Relaxed structures from a DFT study of CH2F2 adsorbed on hydroxylated monoclinic HfO2(-111), with 2.3 terminal OH and 2.3 bridging OH per nm²

They can include metastable forms and reference structures, such as a clean host or a free molecule. Learned potentials proposed many of the starting structures, and made any amorphous part.

A slab (CF2H14Hf36O78), relaxed in r2SCAN+rVV10 with the first 45 atoms held:
131
Lattice="11.8704 0 0 -4.9449 11.0328 0 0 0 28" pbc="T T F"
H 5.751 0.775 5.004
H 0.148 4.439 5
H 6.411 8.122 5.001
O 6.536 0.742 5.556
O 0.933 4.409 5.553
O 7.196 8.091 5.554
H 7.313 2.317 5.789
H 1.708 5.995 5.787
H -3.897 9.674 5.787
O 7.827 3.063 6.194
O 2.221 6.74 6.193
O -3.384 10.418 6.194
O 10.59 0.437 6.717
O 4.985 4.115 6.717
O -0.62 7.793 6.717
O 4.18 0.523 6.891
O -1.425 4.201 6.891
O 4.84 7.878 6.891
O 1.743 1.992 7.309
Hf 9.5 2.307 7.263
O 8.008 5.67 7.308
Hf 3.895 5.984 7.263
O 2.403 9.348 7.307
Hf -1.71 9.662 7.263
Hf 6.26 0.164 7.485
O 8.253 0.694 7.528
Hf 3.756 2.563 7.468
Hf 0.655 3.841 7.484
O 2.648 4.372 7.528
Hf -1.849 6.241 7.467
Hf 6.92 7.519 7.484
O -2.957 8.05 7.527
Hf 4.416 9.918 7.467
Hf 0.508 0.409 7.787
Hf 6.774 4.087 7.787
Hf 1.168 7.764 7.787
O 5.817 2.115 8.188
O 0.213 5.793 8.187
O 6.478 9.47 8.187
O -0.555 2.245 8.378
O 5.71 5.923 8.378
O 0.104 9.6 8.378
O 8.502 3.201 8.729
O 2.897 6.879 8.728
O -2.708 10.556 8.728
O 3.697 2.768 9.435
O -1.907 6.449 9.438
O 4.362 10.121 9.434
O 6.613 0.146 9.783
O 1.006 3.827 9.79
O 7.278 7.503 9.792
O 0.207 0.298 9.94
O 6.47 3.977 9.939
O 0.865 7.655 9.94
Hf 5.489 1.976 10.295
Hf -0.122 5.66 10.307
Hf 6.156 9.33 10.297
Hf -0.267 2.278 10.546
Hf 6 5.956 10.544
Hf 0.393 9.632 10.544
O 4.223 0.414 10.615
O -1.383 4.089 10.619
O 4.886 7.769 10.615
O 9.626 1.679 10.674
O 4.021 5.359 10.676
Hf 2.908 7.17 10.749
O -1.582 9.037 10.684
Hf 8.51 3.492 10.752
Hf -2.7 10.849 10.752
Hf 8.363 0.118 10.981
Hf 2.753 3.798 10.987
Hf -2.839 7.469 11.003
O 1.77 1.796 11.356
O 8.034 5.47 11.361
O 2.435 9.148 11.35
O 7.232 1.945 11.5
O 1.631 5.63 11.506
O -3.971 9.303 11.511
O 4.548 3.007 11.848
O 5.213 10.36 11.849
O -1.057 6.674 11.867
O -0.278 2.536 12.578
O 5.981 6.216 12.575
O 0.394 9.907 12.572
O 8.795 3.502 12.909
O 3.201 7.205 12.92
O -2.411 10.89 12.921
O 2.421 3.663 13.089
O -3.179 7.334 13.106
O 3.089 11.014 13.081
Hf 1.47 1.685 13.512
Hf 7.728 5.348 13.507
Hf 2.138 9.039 13.495
O 5.596 1.394 13.742
Hf 7.589 1.922 13.8
Hf 4.492 3.213 13.81
O -0.009 5.071 13.767
Hf 1.981 5.613 13.804
O 6.258 8.749 13.753
Hf -3.616 9.285 13.816
Hf 5.157 10.567 13.812
Hf -1.126 6.881 13.862
O 0.243 0.098 14.011
Hf -1.267 3.465 14.035
O 6.505 3.768 14.008
Hf 5.009 7.145 14.038
O 0.906 7.464 13.997
Hf -0.603 10.829 14.026
O 9.664 1.566 14.413
O 4.058 5.245 14.406
O -1.535 8.945 14.391
O -2.365 5.295 14.549
O 3.263 1.669 14.575
O 3.921 9.02 14.576
O 0.418 2.719 15.106
O 6.682 6.388 15.1
O 1.08 10.066 15.105
H 0.926 3.464 15.511
H 7.204 7.132 15.501
H 1.596 10.825 15.493
O 7.305 1.319 15.728
O -3.882 8.685 15.737
O 1.722 5.091 15.761
H 2.55 5.002 16.242
F -0.869 6.797 16.222
H 8.098 1.28 16.269
H 0.484 8.299 16.325
H -3.102 8.644 16.299
C -0.15 7.721 16.995
F -1.073 8.53 17.567
H 0.361 7.14 17.76

A slab (CF2H14Hf36O78), relaxed in r2SCAN+rVV10 with the first 45 atoms held:
131
Lattice="11.8704 0 0 -4.9449 11.0328 0 0 0 28" pbc="T T F"
H 5.751 0.775 5.004
H 0.148 4.439 5
H 6.411 8.122 5.001
O 6.536 0.742 5.556
O 0.933 4.409 5.553
O 7.196 8.091 5.554
H 7.313 2.317 5.789
H 1.708 5.995 5.787
H -3.897 9.674 5.787
O 7.827 3.063 6.194
O 2.221 6.74 6.193
O -3.384 10.418 6.194
O 10.59 0.437 6.717
O 4.985 4.115 6.717
O -0.62 7.793 6.717
O 4.18 0.523 6.891
O -1.425 4.201 6.891
O 4.84 7.878 6.891
O 1.743 1.992 7.309
Hf 9.5 2.307 7.263
O 8.008 5.67 7.308
Hf 3.895 5.984 7.263
O 2.403 9.348 7.307
Hf -1.71 9.662 7.263
Hf 6.26 0.164 7.485
O 8.253 0.694 7.528
Hf 3.756 2.563 7.468
Hf 0.655 3.841 7.484
O 2.648 4.372 7.528
Hf -1.849 6.241 7.467
Hf 6.92 7.519 7.484
O -2.957 8.05 7.527
Hf 4.416 9.918 7.467
Hf 0.508 0.409 7.787
Hf 6.774 4.087 7.787
Hf 1.168 7.764 7.787
O 5.817 2.115 8.188
O 0.213 5.793 8.187
O 6.478 9.47 8.187
O -0.555 2.245 8.378
O 5.71 5.923 8.378
O 0.104 9.6 8.378
O 8.502 3.201 8.729
O 2.897 6.879 8.728
O -2.708 10.556 8.728
O 3.697 2.769 9.435
O -1.907 6.449 9.438
O 4.362 10.121 9.434
O 6.613 0.147 9.783
O 1.006 3.827 9.79
O 7.279 7.503 9.792
O 0.207 0.298 9.94
O 6.47 3.978 9.939
O 0.865 7.655 9.94
Hf 5.489 1.977 10.295
Hf -0.122 5.661 10.307
Hf 6.156 9.33 10.297
Hf -0.267 2.278 10.546
Hf 6 5.956 10.544
Hf 0.392 9.632 10.544
O 4.223 0.414 10.615
O -1.383 4.089 10.619
O 4.886 7.769 10.615
O 9.626 1.679 10.674
O 4.021 5.359 10.676
Hf 2.908 7.17 10.749
O -1.583 9.037 10.684
Hf 8.51 3.493 10.752
Hf -2.7 10.849 10.752
Hf 8.363 0.118 10.981
Hf 2.753 3.798 10.987
Hf -2.839 7.47 11.003
O 2.434 9.149 11.35
O 1.77 1.796 11.357
O 8.034 5.47 11.361
O 7.232 1.945 11.5
O 1.632 5.63 11.507
O -3.971 9.304 11.511
O 4.548 3.007 11.848
O 5.213 10.36 11.849
O -1.057 6.674 11.868
O -0.278 2.537 12.578
O 5.981 6.216 12.575
O 0.394 9.907 12.572
O 8.795 3.503 12.91
O 3.202 7.205 12.92
O -2.41 10.89 12.922
O 2.421 3.663 13.089
O -3.178 7.334 13.107
O 3.089 11.014 13.081
Hf 1.47 1.686 13.512
Hf 7.728 5.348 13.507
Hf 2.138 9.039 13.495
O 5.596 1.394 13.742
Hf 7.589 1.922 13.801
Hf 4.492 3.213 13.81
O -0.008 5.072 13.768
Hf 1.981 5.613 13.804
O 6.258 8.75 13.752
Hf -3.616 9.285 13.816
Hf 5.157 10.567 13.812
Hf -1.126 6.881 13.863
O 0.243 0.099 14.011
Hf -1.267 3.465 14.035
O 6.505 3.768 14.008
Hf 5.009 7.146 14.038
O 0.907 7.464 13.996
Hf -0.603 10.829 14.026
O 9.664 1.567 14.413
O 4.058 5.245 14.406
O -1.536 8.946 14.392
O -2.365 5.296 14.549
O 3.263 1.67 14.575
O 3.921 9.02 14.576
O 0.419 2.72 15.106
O 6.682 6.388 15.1
O 1.08 10.067 15.104
H 0.926 3.464 15.511
H 7.203 7.133 15.501
H 1.596 10.826 15.493
O 7.305 1.318 15.728
O -3.884 8.686 15.737
O 1.723 5.091 15.761
H 2.551 5.003 16.242
F -0.858 6.79 16.22
H 8.097 1.279 16.27
H 0.494 8.291 16.318
H -3.106 8.646 16.301
C -0.125 7.705 16.993
F -1.038 8.504 17.594
H 0.401 7.113 17.739

A slab (CF2H14Hf36O78), relaxed in r2SCAN+rVV10 with the first 45 atoms held:
131
Lattice="11.8704 0 0 -4.9449 11.0328 0 0 0 28" pbc="T T F"
H 5.751 0.775 5.004
H 0.148 4.439 5
H 6.411 8.122 5.001
O 6.536 0.742 5.556
O 0.933 4.409 5.553
O 7.196 8.091 5.554
H 7.313 2.317 5.789
H 1.708 5.995 5.787
H -3.897 9.674 5.787
O 7.827 3.063 6.194
O 2.221 6.74 6.193
O -3.384 10.418 6.194
O 10.59 0.437 6.717
O 4.985 4.115 6.717
O -0.62 7.793 6.717
O 4.18 0.523 6.891
O -1.425 4.201 6.891
O 4.84 7.878 6.891
O 1.743 1.992 7.309
Hf 9.5 2.307 7.263
O 8.008 5.67 7.308
Hf 3.895 5.984 7.263
O 2.403 9.348 7.307
Hf -1.71 9.662 7.263
Hf 6.26 0.164 7.485
O 8.253 0.694 7.528
Hf 3.756 2.563 7.468
Hf 0.655 3.841 7.484
O 2.648 4.372 7.528
Hf -1.849 6.241 7.467
Hf 6.92 7.519 7.484
O -2.957 8.05 7.527
Hf 4.416 9.918 7.467
Hf 0.508 0.409 7.787
Hf 6.774 4.087 7.787
Hf 1.168 7.764 7.787
O 5.817 2.115 8.188
O 0.213 5.793 8.187
O 6.478 9.47 8.187
O -0.555 2.245 8.378
O 5.71 5.923 8.378
O 0.104 9.6 8.378
O 8.502 3.201 8.729
O 2.897 6.879 8.728
O -2.708 10.556 8.728
O 3.697 2.769 9.435
O -1.907 6.449 9.438
O 4.362 10.121 9.434
O 6.613 0.147 9.783
O 1.006 3.827 9.79
O 7.279 7.503 9.792
O 0.207 0.298 9.94
O 6.47 3.978 9.939
O 0.865 7.655 9.94
Hf 5.489 1.977 10.295
Hf -0.122 5.661 10.307
Hf 6.156 9.33 10.297
Hf -0.267 2.278 10.546
Hf 6 5.956 10.544
Hf 0.392 9.632 10.544
O 4.223 0.414 10.615
O -1.383 4.089 10.619
O 4.886 7.769 10.615
O 9.626 1.679 10.674
O 4.021 5.359 10.676
Hf 2.908 7.17 10.749
O -1.583 9.037 10.684
Hf 8.51 3.493 10.752
Hf -2.7 10.849 10.752
Hf 8.363 0.118 10.981
Hf 2.753 3.798 10.987
Hf -2.839 7.47 11.004
O 1.77 1.796 11.357
O 8.034 5.47 11.361
O 2.434 9.149 11.35
O 7.232 1.945 11.5
O 1.632 5.63 11.507
O -3.971 9.304 11.511
O 4.548 3.007 11.848
O 5.213 10.36 11.849
O -1.057 6.674 11.868
O -0.278 2.537 12.578
O 5.981 6.216 12.575
O 0.394 9.907 12.572
O 8.795 3.503 12.91
O 3.201 7.205 12.92
O -2.41 10.89 12.922
O 2.421 3.663 13.089
O -3.179 7.334 13.107
O 3.089 11.014 13.081
Hf 1.47 1.686 13.512
Hf 7.728 5.348 13.507
Hf 2.138 9.039 13.495
O 5.596 1.394 13.743
Hf 7.589 1.922 13.8
Hf 4.492 3.213 13.81
O -0.008 5.072 13.768
Hf 1.981 5.613 13.804
O 6.257 8.75 13.752
Hf -3.616 9.286 13.816
Hf 5.157 10.567 13.812
Hf -1.126 6.881 13.864
O 0.243 0.099 14.011
Hf -1.267 3.465 14.035
O 6.505 3.768 14.008
Hf 5.009 7.146 14.038
O 0.906 7.464 13.996
Hf -0.603 10.829 14.026
O 9.664 1.567 14.412
O 4.058 5.245 14.406
O -1.536 8.946 14.392
O -2.365 5.296 14.549
O 3.263 1.67 14.575
O 3.921 9.02 14.576
O 0.418 2.72 15.106
O 6.682 6.388 15.1
O 1.08 10.067 15.105
H 0.926 3.464 15.511
H 7.204 7.133 15.501
H 1.597 10.826 15.493
O 7.305 1.317 15.728
O -3.884 8.687 15.737
O 1.723 5.093 15.761
H 2.551 5.005 16.242
F -0.865 6.794 16.22
H 8.098 1.277 16.269
H 0.49 8.295 16.32
H -3.107 8.649 16.301
C -0.132 7.71 16.993
F -1.046 8.51 17.59
H 0.391 7.118 17.741

A slab (CF2H14Hf36O78), relaxed in r2SCAN+rVV10 with the first 45 atoms held:
131
Lattice="11.8704 0 0 -4.9449 11.0328 0 0 0 28" pbc="T T F"
H 5.751 0.775 5.004
H 0.148 4.439 5
H 6.411 8.122 5.001
O 6.536 0.742 5.556
O 0.933 4.409 5.553
O 7.196 8.091 5.554
H 7.313 2.317 5.789
H 1.708 5.995 5.787
H -3.897 9.674 5.787
O 7.827 3.063 6.194
O 2.221 6.74 6.193
O -3.384 10.418 6.194
O 10.59 0.437 6.717
O 4.985 4.115 6.717
O -0.62 7.793 6.717
O 4.18 0.523 6.891
O -1.425 4.201 6.891
O 4.84 7.878 6.891
O 1.743 1.992 7.309
Hf 9.5 2.307 7.263
O 8.008 5.67 7.308
Hf 3.895 5.984 7.263
O 2.403 9.348 7.307
Hf -1.71 9.662 7.263
Hf 6.26 0.164 7.485
O 8.253 0.694 7.528
Hf 3.756 2.563 7.468
Hf 0.655 3.841 7.484
O 2.648 4.372 7.528
Hf -1.849 6.241 7.467
Hf 6.92 7.519 7.484
O -2.957 8.05 7.527
Hf 4.416 9.918 7.467
Hf 0.508 0.409 7.787
Hf 6.774 4.087 7.787
Hf 1.168 7.764 7.787
O 5.817 2.115 8.188
O 0.213 5.793 8.187
O 6.478 9.47 8.187
O -0.555 2.245 8.378
O 5.71 5.923 8.378
O 0.104 9.6 8.378
O 8.502 3.201 8.729
O 2.897 6.879 8.728
O -2.708 10.556 8.728
O 3.699 2.766 9.436
O -1.907 6.44 9.433
O 4.357 10.121 9.433
O 6.613 0.148 9.788
O 1.008 3.827 9.79
O 7.272 7.5 9.786
O 0.204 0.302 9.94
O 6.471 3.977 9.938
O 0.865 7.652 9.938
Hf 5.492 1.977 10.296
Hf -0.113 5.653 10.294
Hf 6.151 9.332 10.294
Hf 5.996 5.952 10.546
Hf 0.393 9.63 10.546
O 4.227 0.412 10.62
Hf -0.27 2.279 10.564
O -1.38 4.09 10.617
O 4.884 7.767 10.617
O 9.626 1.681 10.683
O 4.017 5.358 10.676
O -1.584 9.035 10.675
Hf -2.699 10.851 10.749
Hf 8.515 3.495 10.755
Hf 2.906 7.171 10.752
Hf 8.361 0.117 10.985
Hf 2.755 3.795 10.987
Hf -2.85 7.475 10.98
O 1.771 1.795 11.354
O 8.035 5.468 11.358
O 2.43 9.145 11.355
O 7.24 1.954 11.505
O 1.626 5.627 11.515
O -3.975 9.31 11.495
O 4.552 3.007 11.846
O -1.051 6.678 11.844
O 5.208 10.358 11.842
O -0.28 2.546 12.599
O 5.981 6.209 12.576
O 0.38 9.881 12.578
O 8.816 3.525 12.942
O 3.198 7.197 12.923
O -2.402 10.873 12.918
O 2.43 3.661 13.086
O -3.183 7.35 13.068
O 3.078 11.005 13.08
Hf 1.472 1.675 13.503
Hf 7.736 5.362 13.51
Hf 2.133 9.034 13.512
O 5.601 1.388 13.736
O 6.257 8.74 13.737
Hf 7.596 1.922 13.801
Hf 4.5 3.207 13.808
O -0.01 5.067 13.806
Hf 1.986 5.602 13.807
Hf -1.113 6.902 13.801
Hf -3.621 9.281 13.803
Hf 5.154 10.56 13.805
O 0.243 0.088 13.997
O 6.51 3.77 13.999
Hf 5.007 7.143 14.038
O 0.907 7.448 14.009
Hf -0.597 10.822 14.035
Hf -1.27 3.463 14.097
O 9.668 1.538 14.383
O 4.054 5.243 14.416
O -1.547 8.924 14.412
O -2.348 5.386 14.547
O 3.273 1.659 14.568
O 3.924 9.013 14.575
O 0.483 2.691 15.092
O 6.682 6.389 15.099
O 1.081 10.068 15.101
H 1.012 3.432 15.477
H 7.2 7.137 15.501
H 1.598 10.816 15.501
O 7.313 1.347 15.732
O 7.965 8.686 15.73
O 1.723 5.032 15.765
H 8.106 1.323 16.274
H 2.548 4.992 16.257
H -3.113 8.633 16.27
F 10.061 3.488 16.433
H -0.339 4.853 16.763
C -1.168 4.394 17.307
F -2.081 5.309 17.665
H -0.868 3.804 18.172
